Relaxed structures: amorphous As24Ge11.5Se38.7S25.8

A learned potential made each cell by melting and quenching, and set its density. DFT then relaxed only the atoms.

A cell of the glass (As20Ge9S21Se32), relaxed in r2SCAN-D3:
82
Lattice="13.541 0 0 0 13.541 0 0 0 13.541" pbc="T T T"
Se 10.423 4.408 0.03
Se 6.772 5.938 0.307
Se 10.256 11.316 0.316
As 11.374 9.174 0.534
S 7.944 1.642 1.059
S 0.443 4.248 1.16
Ge 4.72 6.699 1.214
As 1.822 10.973 1.162
S 13.327 11.92 1.376
S 11.595 1.224 1.505
As 0.237 0.594 1.637
Se 10.966 5.99 1.756
S 4.853 8.844 1.845
Ge 4.036 12.988 1.9
S 6.161 12.334 2.121
Se 4.411 1.693 2.434
As 6.719 0.894 2.823
As 12.421 4.338 2.784
Se 11.812 8.61 2.907
S 2.745 11.696 3.147
S 10.737 0.387 3.15
Se 4.224 5.722 3.319
Se 8.772 11.13 3.428
Ge 4.106 8.046 3.824
Se 0.512 1.069 3.991
Se 1.85 8.809 3.972
As 0.831 5.09 4.22
Ge 10.675 10.08 4.345
As 11.808 1.532 4.792
Se 12.527 11.272 5.143
Se 0.777 7.235 5.31
S 5.589 8.737 5.346
As 8.031 11.104 5.731
Se 4.465 13.117 5.761
Se 13.155 4.361 6.14
Se 9.492 9.261 6.248
S 3.14 2.746 6.273
Ge 11.475 13.058 6.296
Se 9.613 3.805 6.523
Se 9.112 13.1 6.621
Se 5.682 5.56 6.78
As 2.656 0.618 6.929
S 9.443 5.95 6.935
As 4.922 7.787 7.307
Ge 1.509 3.791 7.391
Se 2.81 10.495 7.624
As 4.747 11.929 7.894
S 2.412 5.505 8.425
Se 6.878 8.813 8.376
Se 12.425 13.003 8.512
As 4.491 4.475 8.562
As 11.018 5.897 8.581
As 9.344 2.722 8.721
S 0.53 2.366 8.807
Se 6.963 2.438 8.792
As 12.24 9.353 9
Se 3.768 0.265 9.089
Se 11.021 11.393 9.442
Se 10.464 7.923 9.769
As 2.884 9.535 9.863
As 7.112 0.325 9.997
Se 9.63 4.631 10.114
Se 5.241 6.006 10.253
As 6.199 9.091 10.678
S 4.625 10.744 10.665
Ge 0.918 3.278 10.792
S 13.284 9.096 11.023
Se 8.061 10.575 11.021
Se 1.177 10.763 11.056
Se 9.137 0.715 11.32
S 0.073 5.271 11.275
S 3.055 2.999 11.391
S 5.835 0.545 11.883
S 13.048 2.034 12.01
Ge 4.13 4.874 12.01
Ge 12.654 4.044 12.927
As 7.673 13.506 13.096
S 3.083 6.423 13.236
Se 5.84 3.851 13.288
As 8.172 10.178 13.439
Se 9.32 8.045 13.53
S 3.048 12.505 13.516

A cell of the glass (As18Ge9S20Se30), relaxed in r2SCAN-D3:
77
Lattice="13.2606 0 0 0 13.2606 0 0 0 13.2606" pbc="T T T"
Se 12.355 10.412 0.041
As 7.097 1.163 0.169
Se 5.571 3.052 0.156
Se 8.298 5.141 0.195
Se 3.638 1.749 0.381
Se 11.719 1.761 0.362
S 9.216 12.285 0.397
Se 11.592 6.828 1.101
Se 4.262 9.949 1.253
S 1.709 8.107 1.391
As 10.835 9.13 1.425
As 5.908 11.661 1.575
As 7.899 6.995 1.738
Ge 0.491 9.967 1.883
Se 8.117 1.803 2.269
S 5.794 6.427 2.371
Se 1.74 11.967 2.371
As 9.639 13.186 2.394
S 3.461 1.653 2.579
S 0.644 3.891 2.684
As 7.123 10.211 2.822
As 2.931 3.833 2.898
S 0.064 13.227 3.112
S 12.092 9.433 3.295
Se 6.089 4.531 3.45
Se 9.117 6.386 3.724
S 8.72 11.504 3.67
S 1.815 9.245 4.843
Ge 0.592 3.804 4.901
As 3.124 7.39 5.076
As 7.344 5.583 5.208
Se 4.233 12.467 5.172
As 0.732 0.29 5.271
Se 2.909 3.542 5.308
S 5.011 8.666 5.344
Se 13.138 5.969 5.545
Se 12.453 2.117 5.783
Ge 3.547 10.299 5.778
As 10.783 12.193 5.849
Se 8.154 3.441 5.959
S 12.97 11.867 6.383
Se 9.891 10.186 6.874
Se 10.186 5.754 7.537
Se 3.013 7.136 7.486
S 6.462 11.894 7.646
As 4.309 12.665 7.605
Se 10.076 0.348 7.735
Ge 0.853 6.19 7.697
S 3.131 10.758 7.922
As 8.634 4.061 8.249
Se 6.928 5.646 8.817
Ge 10.074 11.516 8.823
S 12.933 7.685 8.889
S 1.081 4.374 8.973
As 0.255 12.93 9.522
Ge 11.139 6.516 9.569
S 6.028 8.842 9.57
Ge 6.553 11.025 9.669
Se 12.207 1.669 9.953
S 4.049 3.66 10.003
Se 12.043 11.061 10.018
As 2.737 5.495 10.141
S 8.614 11.269 10.501
Se 5.97 4.54 10.658
Se 9.843 7.936 10.971
Se 11.436 4.736 11.125
S 2.376 9.246 11.236
Se 4.971 11.938 11.189
S 6.042 8.462 11.589
Se 8.572 2.023 11.739
Se 1.215 13.062 11.742
As 0.229 2.003 11.99
Ge 4.323 9.814 12.145
As 10.339 0.41 12.177
Se 2.138 5.566 12.486
Ge 10.213 6.182 12.55
As 1.073 7.791 12.49

A cell of the glass (As20Ge9S21Se31), relaxed in r2SCAN-D3:
81
Lattice="13.4797 0 0 0 13.4797 0 0 0 13.4797" pbc="T T T"
Se 1.634 3.2 0.144
As 2.296 9.699 0.136
Se 5.238 4.358 0.453
Ge 10.453 5.548 0.583
As 7.341 3.178 0.736
Se 2.825 7.375 0.664
Ge 9.384 8.891 0.681
Se 8.101 5.494 0.818
Ge 3.793 2.575 0.89
S 1.671 12.895 1.014
Ge 0.537 1.322 1.13
As 5.964 9.507 1.176
S 10.298 10.809 1.363
As 3.816 13.223 1.81
Se 6.808 11.481 2.318
Se 11.641 5.113 2.532
Se 8.557 8.224 2.795
S 3.641 1.73 2.947
Se 7.252 2.317 3.029
Ge 2.856 7.559 3.043
S 13.267 2.06 3.088
As 8.933 10.629 3.168
As 9.646 2.447 3.315
Se 3.159 9.924 3.35
Se 13.006 8.711 3.477
Se 4.568 6.089 3.7
Se 0.149 11.919 3.739
Se 10.1 0.166 4.096
Se 0.86 6.911 4.187
Ge 12.471 0.382 4.406
As 10.73 6.281 4.47
Se 8.47 5.479 4.686
S 6.538 9.51 5.297
Ge 4.347 10.15 5.367
As 13.456 10.151 5.367
S 2.208 4.275 5.527
As 9.369 3.447 5.603
Se 11.609 4.384 5.773
As 6.941 12.521 5.768
Se 4.513 12.441 5.851
As 3.897 5.748 6.016
Se 11.322 10.795 6.312
Se 13.172 1.257 6.5
S 5.426 4.176 6.458
Se 6.852 1.279 6.713
S 6.629 8.013 6.696
S 3.372 8.98 6.968
S 1.419 4.003 7.4
S 10.454 7.679 7.539
As 0.588 12.81 7.667
Se 7.787 11.629 7.844
S 10.084 0.997 7.916
As 6.691 5.296 7.993
Se 0.593 5.987 8.001
As 5.234 8.784 8.326
As 11.205 9.621 8.424
S 2.217 0.353 8.682
As 7.985 0.44 8.653
Se 10.105 4.34 8.802
S 13.42 9.127 8.859
Se 4.942 6.563 9.19
S 6.633 3.636 9.515
As 10.613 6.567 9.527
Ge 11.323 1.067 9.771
Se 12.609 12.509 9.777
S 12.969 2.476 9.94
Se 1.858 6.336 9.986
Se 8.395 6.713 10.519
Ge 0.979 0.735 10.704
As 8.504 4.303 10.651
As 13.31 9.092 11.133
S 9.756 1.103 11.406
S 2.016 9.691 11.357
Se 0.168 6.702 11.529
Se 11.536 4.126 12.465
Se 7.494 9.258 12.791
S 12.428 0.593 13.201
S 10.933 7.605 13.23
Se 4.476 10.71 13.165
As 10.656 1.997 13.273
S 4.685 0.757 13.443

A cell of the glass (As18Ge9S20Se30), relaxed in r2SCAN-D3:
77
Lattice="13.2606 0 0 0 13.2606 0 0 0 13.2606" pbc="T T T"
Ge 2.923 3.172 0.243
S 0.175 9.182 0.193
S 3.03 10.811 0.576
As 0.793 11.314 0.768
S 8.378 3.272 0.857
S 12.926 5.602 1.055
Se 3.13 6.976 1.071
As 5.492 7.465 1.186
Se 11.765 2.295 1.691
Ge 6.344 3.71 1.711
Se 2.312 3.471 2.503
S 8.559 9.91 2.618
As 9.819 3.391 2.67
As 13.22 4.065 2.659
Se 5.935 5.767 2.836
Se 5.183 9.128 2.902
Se 0.507 11.151 3.155
As 1.176 0.214 3.348
S 5.706 2.262 3.314
As 10.565 9.343 3.473
Se 10.14 6.975 3.578
S 9.295 1.521 3.858
Se 0.113 7.275 3.923
As 7.21 8.94 4.163
Ge 7.414 2.286 4.751
As 3.102 12.73 4.781
S 13.131 1.094 4.941
Se 2.043 7.766 5.156
Se 6.566 10.976 5.281
S 3.002 5.814 5.425
S 11.609 4.369 5.458
Se 7.79 4.541 5.493
As 11.608 6.717 5.518
Se 10.261 9.617 5.897
Se 10.977 11.877 5.922
Se 3.192 1.378 6.22
Se 1.632 11.619 6.344
Se 6.675 0.871 6.481
Ge 9.804 4.158 6.731
As 1.597 4.668 6.814
As 0.968 0.584 6.907
Ge 6.552 10.253 7.525
S 9.7 2.18 7.78
Se 0.475 6.61 7.806
Se 6.791 7.918 7.809
As 7.48 2.469 8.126
Se 5.144 5.07 8.054
As 11.684 12.459 8.124
S 4.537 10.925 8.205
Se 9.877 5.841 8.407
As 4.495 7.373 8.361
Se 8.294 11.371 8.631
Se 3.122 4.126 8.654
Se 12.845 3.116 8.878
Ge 12.137 5.379 9.068
Se 12.754 10.57 9.058
Se 11.092 8.917 9.363
S 5.108 1.085 9.934
Ge 4.671 12.134 10.068
Se 7.288 1.272 10.222
S 2.47 12.14 10.444
S 4.393 7.374 10.621
As 11.69 2.025 10.671
Se 2.461 8.508 10.745
Ge 7.926 10.63 10.848
S 13.04 0.336 10.901
As 2.009 1.065 10.861
Se 12.247 6.201 11.276
S 8.308 8.469 11.277
As 10.44 9.114 11.736
S 2.005 4.476 11.945
Se 5.87 11.182 11.872
Se 9.837 11.454 11.976
As 13.039 4.271 12.468
S 2.368 1.041 13.095
S 5.131 3.45 13.105
Ge 2.352 8.825 13.092

A cell of the glass (As20Ge10S21Se32), relaxed in r2SCAN-D3:
83
Lattice="13.5905 0 0 0 13.5905 0 0 0 13.5905" pbc="T T T"
As 11.055 3.938 0.137
Se 7.282 4.139 0.095
S 12.414 9.545 0.545
Se 3.816 6.034 0.811
S 0.783 6.907 1.095
As 11.304 13.168 1.174
As 4.548 1.246 1.346
As 6.901 7.787 1.515
Ge 5.995 5.454 1.608
As 10.797 10.731 1.643
Ge 0.078 4.854 1.69
Se 0.044 13.37 1.738
S 9.089 7.196 1.752
Se 11.441 4.756 2.418
As 13.206 8.446 2.364
S 3.14 0.419 2.708
Se 1.557 9.862 2.857
Ge 3.297 5.283 2.994
Se 1.556 3.706 3.129
As 6.293 11.707 3.343
Ge 0.119 11.674 3.363
S 6.665 0.359 3.486
Se 5.37 4.278 3.6
S 6.477 8.469 3.636
S 11.688 10.764 3.723
S 8.418 11.368 4.125
As 8.566 9.125 4.329
Se 2.871 7.174 4.362
As 4.899 0.538 4.933
Se 12.137 6.546 5.312
Se 4.909 11.728 5.314
S 0.767 12.637 5.289
Se 12.738 0.549 5.441
S 7.834 5.517 5.711
Se 10.468 3.511 5.899
As 12.721 4.297 6.062
As 3.739 6.149 6.342
As 6.615 7.265 6.414
S 8.03 9.009 6.532
Se 0.042 7.855 6.557
Se 6.39 1.465 6.731
S 2.03 4.833 7.117
As 9.499 5.264 7.237
S 11.468 11.058 7.17
Se 4.788 3.004 7.387
Ge 11.695 13.26 7.407
Se 3.282 8.189 7.593
Se 2.71 0.092 7.675
Se 9.515 0.43 7.883
S 12.631 4.797 8.309
As 0.725 6.26 8.279
Se 8.346 3.84 8.847
Se 6.72 6.808 8.823
Se 0.863 10.4 8.913
As 3.445 1.933 9.076
As 10.168 2.353 9.237
S 12.851 0.188 9.279
Se 11.537 8.317 9.255
As 12.086 10.665 9.318
Ge 1.278 12.727 9.285
Ge 4.574 7.484 9.433
S 8.731 10.477 9.375
As 9.31 8.447 10.104
S 5.118 0.946 10.18
S 3.793 5.574 10.378
Se 6.811 10.75 10.422
Se 4.36 9.118 11.132
As 1.912 6.167 11.308
Se 9.156 1.793 11.352
As 9.822 13.049 11.394
Se 2.004 12.658 11.515
Se 2.142 8.421 11.747
Ge 3.823 0.558 11.956
Se 7.344 5.98 12.224
Se 11.263 6.004 12.441
S 9.415 9.178 12.357
Se 11.973 13.046 12.485
Ge 7.364 10.641 12.887
Se 3.21 2.486 13.112
Ge 9.301 7.05 13.139
S 8.593 12.57 13.21
Se 13.4 3.441 13.372
S 4.943 13.008 13.465

A cell of the glass (As20Ge9S21Se31), relaxed in r2SCAN-D3:
81
Lattice="13.4797 0 0 0 13.4797 0 0 0 13.4797" pbc="T T T"
Se 9.607 6.884 0.189
S 5.887 11.559 0.375
As 1.349 8.084 0.492
Se 6.058 8.118 0.502
S 2.933 9.728 0.516
Se 6.751 4.155 0.697
S 10.937 0.372 0.795
Se 12.952 5.383 0.833
Se 9.61 12.083 0.826
As 8.312 2.294 0.863
Se 2.536 3.668 1.341
Ge 1.265 1.665 1.557
Ge 8.545 5.355 1.646
Se 2.318 13.056 1.933
As 4.443 9.038 2.072
Se 9.946 3.542 2.16
S 7.114 1.063 2.4
As 11.98 13.304 2.75
Se 3.537 6.919 2.838
Ge 8.554 12.884 2.776
Se 12.986 1.995 3.12
S 7.584 6.488 3.328
Se 10.48 9.157 3.427
Se 7.303 11.005 3.459
S 0.176 7.535 3.635
S 10.173 0.12 4.157
Ge 9.097 7.569 4.54
As 2.23 8.062 4.504
Se 1.894 4.363 4.752
Ge 12.353 8.85 4.867
Se 13.466 10.885 5.311
As 8.425 10.764 5.572
Se 10.522 6.037 5.667
Se 4.248 2.097 5.764
As 4.762 11.456 5.824
S 7.776 8.629 5.994
As 1.623 6.3 6.187
Se 0.708 1.234 6.461
S 4.127 9.43 6.61
As 2.297 3.056 6.728
Se 11.535 7.788 6.85
S 6.795 11.761 6.831
As 5.251 6.501 7.152
S 3.678 12.481 7.518
As 4.951 0.871 7.742
As 0.234 11.018 7.715
Se 6.549 4.573 7.791
S 3.132 5.976 7.831
S 10.911 1.229 8.222
Se 0.992 8.803 8.371
Ge 13.094 1.676 8.473
Se 11.406 10.798 8.45
As 4.792 9.684 8.742
S 5.789 7.64 9.006
S 3.521 1.58 9.335
S 13.442 3.732 9.254
As 8.258 12.261 9.509
Ge 11.348 12.914 9.521
As 11.264 4.367 9.627
S 8.245 9.983 9.667
Se 2.63 9.486 9.886
Se 0.064 13.456 10.116
As 6.88 4.777 10.171
Se 7.307 2.366 10.258
S 6.243 12.564 10.534
Se 11.88 6.496 10.609
Ge 5.015 2.376 10.825
S 4.751 4.576 10.97
S 9.776 12.804 11.11
Se 10.666 3.386 11.774
Se 8.165 9.525 11.794
Se 0.085 9.301 12.278
As 5.807 9.854 12.322
Se 2.402 6.581 12.408
As 6.646 13.328 12.636
Ge 11.255 5.497 12.672
Se 4.643 1.22 12.85
As 1.247 4.535 12.92
S 0.524 1.16 13.007
As 1.556 12.603 13.135
Se 12.981 11.259 13.418
